Relaxed crystal structures

Cu3Au (I4/mmm), relaxed in r2SCAN:
{"group": "I4/mmm", "cell": {"a": 3.734, "c": 7.479}, "sites": [["Au", "2a", 0, 0, 0], ["Cu", "2b", 0, 0, 0.5], ["Cu", "4d", 0, 0.5, 0.25]]}

Cu3Si (Pm-3m), relaxed in PBEsol:
{"group": "Pm-3m", "cell": {"a": 3.587}, "sites": [["Si", "1a", 0, 0, 0], ["Cu", "3c", 0, 0.5, 0.5]]}

Cu3Si (I4/mmm), relaxed in PBEsol:
{"group": "I4/mmm", "cell": {"a": 3.58, "c": 7.176}, "sites": [["Si", "2a", 0, 0, 0], ["Cu", "2b", 0, 0, 0.5], ["Cu", "4d", 0, 0.5, 0.25]]}

Cu3Ga (I4/mmm), relaxed in PBEsol:
{"group": "I4/mmm", "cell": {"a": 3.636, "c": 7.266}, "sites": [["Ga", "2a", 0, 0, 0], ["Cu", "2b", 0, 0, 0.5], ["Cu", "4d", 0, 0.5, 0.25]]}
